Relaxed structures: Fr4RbBr5

Films of Fr4RbBr5 were cut with (001), (010) or (100) faces. Each has the bulk's composition, and bare surfaces. Indices refer to the conventional cell of the ordered crystal (Immm). The in-plane lattice was held at the bulk's, and all atoms relaxed.

Fr4RbBr5 (Immm), relaxed in PBEsol:
{"group": "Immm", "cell": {"a": 5.107, "b": 7.262, "c": 25.646}, "sites": [["Br", "2d", 0, 0.5, 0], ["Br", "4j", 0, 0.5, 0.2022], ["Br", "4j", 0, 0.5, 0.4081], ["Fr", "4i", 0, 0, 0.1961], ["Fr", "4i", 0, 0, 0.4006], ["Rb", "2a", 0, 0, 0]]}

Fr4RbBr5 (Immm), relaxed in r2SCAN:
{"group": "Immm", "cell": {"a": 5.184, "b": 7.385, "c": 26.129}, "sites": [["Br", "2d", 0, 0.5, 0], ["Br", "4j", 0, 0.5, 0.2026], ["Br", "4j", 0, 0.5, 0.4091], ["Fr", "4i", 0, 0, 0.1955], ["Fr", "4i", 0, 0, 0.4005], ["Rb", "2a", 0, 0, 0]]}

Fr4RbBr5 (Immm), relaxed in r2SCAN+rVV10:
{"group": "Immm", "cell": {"a": 5.107, "b": 7.282, "c": 25.823}, "sites": [["Br", "2d", 0, 0.5, 0], ["Br", "4j", 0, 0.5, 0.2033], ["Br", "4j", 0, 0.5, 0.4098], ["Fr", "4i", 0, 0, 0.1948], ["Fr", "4i", 0, 0, 0.4001], ["Rb", "2a", 0, 0, 0]]}

The (001) surface of Fr4RbBr5 (Immm), 12.8 Å film, relaxed in HSE06:
10
Lattice="7.4186 0 0 0 5.2122 0 0 0 23.3685" pbc="T T F"
Br 0 2.606 6.517
Fr 3.709 2.606 6.638
Fr 0 0 9.055
Br 3.709 0 9.214
Br 0 2.606 11.684
Rb 3.709 2.606 11.684
Br 3.709 0 14.154
Fr 0 0 14.313
Fr 3.709 2.606 16.73
Br 0 2.606 16.852

The (001) surface of Fr4RbBr5 (Immm), 12.8 Å film, relaxed in PBEsol:
10
Lattice="7.2622 0 0 0 5.1077 0 0 0 23.3685" pbc="T T F"
Br 0 2.554 6.611
Fr 3.631 2.554 6.74
Fr 0 0 9.108
Br 3.631 0 9.268
Br 0 2.554 11.684
Rb 3.631 2.554 11.684
Br 3.631 0 14.1
Fr 0 0 14.261
Fr 3.631 2.554 16.629
Br 0 2.554 16.758

The (001) surface of Fr4RbBr5 (Immm), 12.8 Å film, relaxed in r2SCAN:
10
Lattice="7.3834 0 0 0 5.1827 0 0 0 23.3685" pbc="T T F"
Br 0 2.591 6.511
Fr 3.692 2.591 6.649
Fr 0 0 9.064
Br 3.692 0 9.251
Br 0 2.591 11.684
Rb 3.692 2.591 11.684
Br 3.692 0 14.118
Fr 0 0 14.304
Fr 3.692 2.591 16.72
Br 0 2.591 16.857

The (001) surface of Fr4RbBr5 (Immm), 12.8 Å film, relaxed in r2SCAN+rVV10:
10
Lattice="7.2792 0 0 0 5.1061 0 0 0 23.3685" pbc="T T F"
Br 0 2.553 6.531
Fr 3.64 2.553 6.687
Fr 0 0 9.085
Br 3.64 0 9.289
Br 0 2.553 11.684
Rb 3.64 2.553 11.684
Br 3.64 0 14.079
Fr 0 0 14.284
Fr 3.64 2.553 16.682
Br 0 2.553 16.837

The (010) surface of Fr4RbBr5 (Immm), 10.9 Å film, relaxed in HSE06:
30
Lattice="26.2219 0 0 0 5.2122 0 0 0 20.2624" pbc="T T F"
Br 5.32 0 6.424
Br 20.902 0 6.424
Fr 7.991 2.606 6.418
Fr 18.231 2.606 6.418
Br 10.702 0 6.451
Br 15.52 0 6.451
Fr 2.633 2.606 6.461
Fr 23.589 2.606 6.461
Br 0 0 6.598
Rb 13.111 2.606 6.626
Rb 0 0 10.131
Fr 5.161 0 10.131
Fr 10.49 0 10.131
Fr 15.732 0 10.131
Fr 21.061 0 10.131
Br 2.451 2.606 10.131
Br 7.828 2.606 10.131
Br 13.111 2.606 10.131
Br 18.394 2.606 10.131
Br 23.771 2.606 10.131
Rb 13.111 2.606 13.637
Br 0 0 13.665
Br 5.32 0 13.839
Br 10.702 0 13.811
Br 15.52 0 13.811
Br 20.902 0 13.839
Fr 2.633 2.606 13.801
Fr 7.991 2.606 13.844
Fr 18.231 2.606 13.844
Fr 23.589 2.606 13.801

The (010) surface of Fr4RbBr5 (Immm), 10.9 Å film, relaxed in PBEsol:
30
Lattice="25.6435 0 0 0 5.1077 0 0 0 20.2624" pbc="T T F"
Br 5.203 0 6.503
Br 10.464 0 6.523
Br 15.179 0 6.523
Br 20.441 0 6.503
Fr 2.577 2.554 6.536
Fr 7.812 2.554 6.502
Fr 17.831 2.554 6.502
Fr 23.066 2.554 6.536
Br 0 0 6.68
Rb 12.822 2.554 6.687
Rb 0 0 10.131
Fr 5.046 0 10.131
Fr 10.263 0 10.131
Fr 15.381 0 10.131
Fr 20.598 0 10.131
Br 2.392 2.554 10.131
Br 7.653 2.554 10.131
Br 12.822 2.554 10.131
Br 17.99 2.554 10.131
Br 23.252 2.554 10.131
Br 0 0 13.582
Rb 12.822 2.554 13.575
Br 10.464 0 13.74
Br 15.179 0 13.74
Fr 2.577 2.554 13.726
Fr 23.066 2.554 13.726
Br 5.203 0 13.76
Br 20.441 0 13.76
Fr 7.812 2.554 13.76
Fr 17.831 2.554 13.76

The (010) surface of Fr4RbBr5 (Immm), 10.9 Å film, relaxed in r2SCAN:
30
Lattice="26.1232 0 0 0 5.1827 0 0 0 20.2624" pbc="T T F"
Br 5.308 0 6.438
Br 20.815 0 6.438
Fr 7.971 2.591 6.431
Fr 18.152 2.591 6.431
Br 10.683 0 6.463
Br 15.44 0 6.463
Fr 2.627 2.591 6.468
Fr 23.496 2.591 6.468
Br 0 0 6.637
Rb 13.062 2.591 6.635
Rb 0 0 10.131
Fr 5.127 0 10.131
Fr 10.447 0 10.131
Fr 15.676 0 10.131
Fr 20.996 0 10.131
Br 2.415 2.591 10.131
Br 7.787 2.591 10.131
Br 13.062 2.591 10.131
Br 18.337 2.591 10.131
Br 23.708 2.591 10.131
Br 0 0 13.625
Rb 13.062 2.591 13.628
Br 5.308 0 13.824
Br 10.683 0 13.799
Br 15.44 0 13.799
Br 20.815 0 13.824
Fr 2.627 2.591 13.795
Fr 7.971 2.591 13.831
Fr 18.152 2.591 13.831
Fr 23.496 2.591 13.795

The (010) surface of Fr4RbBr5 (Immm), 10.9 Å film, relaxed in r2SCAN+rVV10:
30
Lattice="25.8118 0 0 0 5.1061 0 0 0 20.2624" pbc="T T F"
Br 5.25 0 6.477
Br 10.564 0 6.5
Br 15.248 0 6.5
Br 20.561 0 6.477
Fr 2.6 2.553 6.503
Fr 7.882 2.553 6.468
Fr 17.929 2.553 6.468
Fr 23.212 2.553 6.503
Br 0 0 6.686
Rb 12.906 2.553 6.671
Rb 0 0 10.131
Fr 5.056 0 10.131
Fr 10.317 0 10.131
Fr 15.495 0 10.131
Fr 20.755 0 10.131
Br 2.376 2.553 10.131
Br 7.685 2.553 10.131
Br 12.906 2.553 10.131
Br 18.127 2.553 10.131
Br 23.436 2.553 10.131
Br 0 0 13.577
Rb 12.906 2.553 13.592
Br 5.25 0 13.785
Br 10.564 0 13.762
Br 15.248 0 13.762
Br 20.561 0 13.785
Fr 2.6 2.553 13.759
Fr 7.882 2.553 13.794
Fr 17.929 2.553 13.794
Fr 23.212 2.553 13.759

The (100) surface of Fr4RbBr5 (Immm), 10.2 Å film, relaxed in HSE06:
40
Lattice="26.2219 0 0 0 7.4186 0 0 0 20.6637" pbc="T T F"
Br 7.849 0 6.494
Br 13.111 0 6.51
Br 18.373 0 6.494
Fr 2.577 3.709 6.493
Fr 7.955 3.709 6.461
Fr 18.267 3.709 6.461
Fr 23.645 3.709 6.493
Br 2.463 0 6.653
Br 23.759 0 6.653
Rb 13.111 3.709 6.744
Br 5.283 3.709 8.873
Br 20.939 3.709 8.873
Rb 0 0 8.987
Fr 5.217 0 8.977
Fr 10.492 0 8.98
Fr 15.73 0 8.98
Fr 21.005 0 8.977
Br 0 3.709 8.969
Br 10.617 3.709 8.958
Br 15.604 3.709 8.958
Br 2.493 0 11.706
Br 13.111 0 11.695
Br 23.728 0 11.706
Fr 2.619 3.709 11.684
Fr 7.894 3.709 11.687
Rb 13.111 3.709 11.677
Fr 18.328 3.709 11.687
Fr 23.603 3.709 11.684
Br 7.828 0 11.791
Br 18.394 0 11.791
Rb 0 0 13.919
Br 10.648 3.709 14.011
Br 15.574 3.709 14.011
Fr 5.156 0 14.203
Fr 10.534 0 14.171
Fr 15.688 0 14.171
Fr 21.066 0 14.203
Br 0 3.709 14.153
Br 5.262 3.709 14.17
Br 20.96 3.709 14.17

The (100) surface of Fr4RbBr5 (Immm), 10.2 Å film, relaxed in PBEsol:
40
Lattice="25.6435 0 0 0 7.2622 0 0 0 20.6637" pbc="T T F"
Br 7.66 0 6.591
Br 12.822 0 6.562
Br 17.983 0 6.591
Fr 2.533 3.631 6.552
Fr 7.777 3.631 6.559
Fr 17.866 3.631 6.559
Fr 23.11 3.631 6.552
Br 2.401 0 6.714
Br 23.243 0 6.714
Rb 12.822 3.631 6.758
Br 5.159 3.631 8.929
Br 20.484 3.631 8.929
Rb 0 0 9.034
Fr 5.075 0 9.029
Fr 10.269 0 9.02
Fr 15.375 0 9.02
Fr 20.568 0 9.029
Br 0 3.631 8.986
Br 10.405 3.631 8.99
Br 15.238 3.631 8.99
Fr 2.553 3.631 11.644
Fr 7.746 3.631 11.635
Rb 12.822 3.631 11.63
Fr 17.897 3.631 11.635
Fr 23.09 3.631 11.644
Br 2.416 0 11.673
Br 7.663 0 11.735
Br 12.822 0 11.678
Br 17.981 0 11.735
Br 23.227 0 11.673
Rb 0 0 13.905
Br 10.421 3.631 13.949
Br 15.222 3.631 13.949
Fr 5.044 0 14.105
Fr 10.289 0 14.111
Fr 15.355 0 14.111
Fr 20.599 0 14.105
Br 0 3.631 14.102
Br 5.161 3.631 14.073
Br 20.482 3.631 14.073

The (100) surface of Fr4RbBr5 (Immm), 10.2 Å film, relaxed in r2SCAN:
40
Lattice="26.1232 0 0 0 7.3834 0 0 0 20.6637" pbc="T T F"
Br 7.801 0 6.511
Br 13.062 0 6.506
Br 18.322 0 6.511
Fr 2.571 3.692 6.474
Fr 7.937 3.692 6.469
Fr 18.186 3.692 6.469
Fr 23.552 3.692 6.474
Br 2.436 0 6.673
Br 23.687 0 6.673
Rb 13.062 3.692 6.714
Br 5.263 3.692 8.893
Br 20.86 3.692 8.893
Rb 0 0 9.022
Fr 5.181 0 9.014
Fr 10.45 0 9.007
Fr 15.673 0 9.007
Fr 20.942 0 9.014
Br 0 3.692 8.973
Br 10.611 3.692 8.975
Br 15.513 3.692 8.975
Fr 7.881 3.692 11.649
Rb 13.062 3.692 11.641
Fr 18.242 3.692 11.649
Br 2.451 0 11.689
Br 13.062 0 11.69
Br 23.672 0 11.689
Fr 2.611 3.692 11.657
Fr 23.512 3.692 11.657
Br 7.799 0 11.771
Br 18.324 0 11.771
Rb 0 0 13.95
Br 10.625 3.692 13.991
Br 15.498 3.692 13.991
Fr 5.125 0 14.195
Fr 10.49 0 14.19
Fr 15.633 0 14.19
Fr 20.998 0 14.195
Br 0 3.692 14.158
Br 5.26 3.692 14.153
Br 20.863 3.692 14.153

The (100) surface of Fr4RbBr5 (Immm), 10.2 Å film, relaxed in r2SCAN+rVV10:
40
Lattice="25.8118 0 0 0 7.2792 0 0 0 20.6637" pbc="T T F"
Br 7.696 0 6.549
Br 12.906 0 6.531
Br 18.116 0 6.549
Fr 2.544 3.64 6.49
Fr 7.848 3.64 6.498
Fr 17.964 3.64 6.498
Fr 23.268 3.64 6.49
Br 2.401 0 6.706
Br 23.411 0 6.706
Rb 12.906 3.64 6.71
Br 5.201 3.64 8.912
Br 20.61 3.64 8.912
Fr 10.321 0 9.036
Fr 15.491 0 9.036
Br 0 3.64 8.988
Br 10.498 3.64 8.992
Br 15.314 3.64 8.992
Rb 0 0 9.057
Fr 5.109 0 9.051
Fr 20.702 0 9.051
Fr 2.585 3.64 11.628
Fr 7.796 3.64 11.613
Rb 12.906 3.64 11.607
Fr 18.015 3.64 11.613
Fr 23.227 3.64 11.628
Br 2.408 0 11.672
Br 12.906 0 11.675
Br 23.403 0 11.672
Br 7.705 0 11.752
Br 18.107 0 11.752
Rb 0 0 13.953
Br 10.505 3.64 13.957
Br 15.306 3.64 13.957
Br 0 3.64 14.133
Br 5.21 3.64 14.115
Br 20.602 3.64 14.115
Fr 5.058 0 14.166
Fr 10.362 0 14.173
Fr 15.45 0 14.173
Fr 20.754 0 14.166
